Relaxed structures from a DFT study of In on Si's site next to Se on Si's site in Si (Fd-3m)

They can include metastable forms, forms that only their symmetry keeps from distorting, and reference structures, such as a clean host or a free molecule. Many lattices were held, and may come from another functional. Learned potentials proposed many of the starting structures, and made any amorphous part.

A supercell with the defect (1 In, 1 Se and 214 Si atoms, charge +1), relaxed in r2SCAN:
216
Lattice="16.3327 0 0 0 0 16.3327 0 -16.3327 0" pbc="T T T"
Si 11.567 -15.651 0.679
Si 0.681 -15.649 0.679
Si 6.136 -15.649 0.689
Si 3.405 -12.927 0.683
Si 8.848 -12.928 0.679
Si 14.289 -12.929 0.679
Si 0.681 -10.198 0.691
Si 6.126 -10.208 0.681
Si 11.566 -10.21 0.68
Si 3.404 -7.486 0.681
Si 8.846 -7.487 0.681
Si 14.287 -7.498 0.69
Si 0.681 -4.768 0.681
Si 6.125 -4.766 0.68
Si 11.565 -4.766 0.683
Si 3.406 -2.043 0.681
Si 8.838 -2.044 0.69
Si 14.288 -2.042 0.679
Si 4.768 -14.286 2.039
Si 10.208 -14.288 2.038
Si 15.653 -14.289 2.038
Si 2.046 -11.568 2.043
Si 7.488 -11.567 2.04
Si 12.928 -11.568 2.038
Si 4.765 -8.847 2.04
Si 10.208 -8.847 2.04
Si 15.651 -8.844 2.045
Si 2.043 -6.126 2.039
Si 7.487 -6.125 2.04
Si 12.926 -6.128 2.04
Si 4.766 -3.403 2.039
Si 10.208 -3.405 2.044
Si 15.65 -3.405 2.035
Si 2.045 -0.677 2.034
Si 7.485 -0.679 2.043
Si 12.928 -0.68 2.038
Si 3.405 -15.65 3.395
Si 8.838 -15.649 3.391
Si 14.283 -15.644 3.395
Si 0.677 -12.929 3.402
Si 6.125 -12.927 3.402
Si 11.565 -12.927 3.398
Si 3.404 -10.208 3.403
Si 8.847 -10.208 3.402
Si 14.288 -10.2 3.392
Si 0.685 -7.491 3.398
Si 6.127 -7.488 3.401
Si 11.566 -7.486 3.403
Si 3.41 -4.771 3.396
Si 8.847 -4.766 3.403
Si 14.29 -4.765 3.396
Si 0.681 -2.041 3.388
Si 6.131 -2.046 3.396
Si 11.569 -2.039 3.402
Si 15.651 -11.548 4.743
Si 15.642 -6.141 4.747
Si 2.043 -3.402 4.742
Si 4.783 -0.669 4.744
Si 10.187 -0.68 4.742
Si 15.652 -0.68 4.742
Si 2.052 -14.29 4.761
Si 7.488 -14.286 4.759
Si 12.925 -14.285 4.758
Si 4.765 -11.567 4.762
Si 10.207 -11.567 4.762
Si 2.043 -8.849 4.762
Si 7.487 -8.847 4.762
Si 12.926 -8.848 4.76
Si 4.766 -6.127 4.761
Si 10.207 -6.125 4.763
Si 7.488 -3.403 4.761
Si 12.931 -3.411 4.763
Si 6.132 -15.651 6.122
Si 0.647 -15.637 6.114
Si 11.532 -15.649 6.089
Si 3.401 -12.926 6.126
Si 8.845 -12.927 6.122
Si 14.288 -12.894 6.089
Si 0.681 -10.208 6.121
Si 6.124 -10.208 6.123
Si 11.566 -10.206 6.123
Si 3.409 -7.493 6.118
Si 8.847 -7.486 6.123
Si 14.29 -7.493 6.124
Si 0.705 -4.801 6.088
Si 6.132 -4.771 6.117
Si 11.565 -4.762 6.127
Si 3.441 -2.065 6.086
Si 8.846 -2.043 6.121
Si 14.277 -2.009 6.116
Si 15.59 -3.502 7.391
Si 12.874 -0.664 7.449
Si 2.142 -0.616 7.385
Si 4.766 -14.29 7.476
Si 10.203 -14.286 7.482
Si 15.637 -14.236 7.451
Si 2.04 -11.566 7.487
Si 7.484 -11.568 7.482
Si 12.925 -11.564 7.482
Si 15.649 -8.854 7.483
Si 4.765 -8.849 7.485
Si 10.208 -8.844 7.482
Si 2.042 -6.146 7.485
Si 7.488 -6.126 7.484
Si 12.931 -6.126 7.476
Si 4.785 -3.402 7.484
Si 10.206 -3.401 7.487
Si 7.493 -0.677 7.482
Si 14.181 -15.543 8.706
Se 0.784 -2.14 8.743
Si 8.848 -15.649 8.846
Si 0.678 -12.923 8.85
Si 11.541 -12.903 8.847
Si 3.406 -10.208 8.846
Si 8.836 -10.198 8.846
Si 14.287 -10.21 8.847
Si 0.68 -7.501 8.847
Si 6.129 -7.491 8.842
Si 3.439 -4.801 8.823
Si 8.846 -4.768 8.846
Si 6.139 -2.041 8.847
Si 11.562 -2.039 8.849
Si 3.413 -15.637 8.88
Si 6.125 -12.929 8.85
Si 11.568 -7.487 8.851
Si 14.275 -4.775 8.883
Si 7.489 -14.289 10.207
Si 12.899 -14.261 10.191
Si 2.076 -14.236 10.223
Si 10.19 -11.551 10.208
Si 15.65 -11.566 10.21
Si 4.785 -11.548 10.208
Si 2.044 -8.854 10.211
Si 12.927 -8.851 10.208
Si 7.483 -8.844 10.209
Si 4.78 -6.141 10.219
Si 10.186 -6.146 10.209
Si 15.651 -6.148 10.21
Si 7.492 -3.405 10.21
Si 12.873 -3.439 10.224
Si 4.785 -0.68 10.208
Si 10.205 -0.678 10.21
Si 2.137 -3.502 10.27
In 15.517 -0.55 10.343
Si 11.576 -15.657 11.564
Si 6.132 -15.644 11.577
Si 3.438 -12.894 11.573
Si 8.848 -12.929 11.571
Si 14.295 -12.938 11.565
Si 0.68 -10.21 11.573
Si 6.136 -10.2 11.572
Si 11.567 -10.211 11.572
Si 3.404 -7.493 11.57
Si 8.837 -7.498 11.573
Si 14.282 -7.495 11.578
Si 0.644 -4.775 11.585
Si 6.131 -4.766 11.57
Si 11.531 -4.801 11.574
Si 3.412 -2.009 11.583
Si 8.848 -2.042 11.572
Si 0.821 -15.543 11.679
Si 14.179 -2.187 11.681
Si 4.769 -14.285 12.935
Si 10.214 -14.295 12.926
Si 2.045 -11.564 12.935
Si 7.489 -11.568 12.932
Si 12.934 -11.575 12.926
Si 10.207 -8.85 12.933
Si 15.652 -8.851 12.933
Si 4.768 -8.848 12.934
Si 2.051 -6.126 12.93
Si 7.487 -6.128 12.934
Si 12.924 -6.13 12.936
Si 4.764 -3.411 12.929
Si 10.203 -3.405 12.935
Si 7.489 -0.68 12.932
Si 15.669 -14.261 12.961
Si 15.636 -3.439 12.987
Si 2.078 -0.664 12.986
Si 12.9 -0.696 12.96
Si 8.848 -15.651 14.293
Si 14.296 -15.657 14.284
Si 3.438 -15.649 14.328
Si 0.68 -12.903 14.319
Si 6.129 -12.927 14.295
Si 11.571 -12.933 14.289
Si 3.404 -10.206 14.294
Si 8.848 -10.21 14.294
Si 14.288 -10.211 14.293
Si 0.676 -7.487 14.292
Si 6.124 -7.486 14.294
Si 11.564 -7.491 14.296
Si 3.401 -4.762 14.295
Si 8.844 -4.766 14.295
Si 14.286 -4.801 14.329
Si 0.678 -2.039 14.299
Si 6.125 -2.039 14.291
Si 11.542 -2.042 14.318
Si 12.934 -14.295 15.646
Si 2.045 -14.286 15.657
Si 7.49 -14.288 15.652
Si 4.766 -11.567 15.653
Si 10.21 -11.57 15.65
Si 15.652 -11.551 15.67
Si 12.927 -8.85 15.653
Si 2.045 -8.844 15.652
Si 7.487 -8.847 15.652
Si 4.765 -6.125 15.653
Si 10.207 -6.126 15.653
Si 15.651 -6.146 15.674
Si 2.04 -3.401 15.654
Si 7.483 -3.405 15.652
Si 12.925 -3.405 15.657
Si 4.786 -0.68 15.673
Si 10.191 -0.68 15.669
Si 15.65 -0.678 15.655
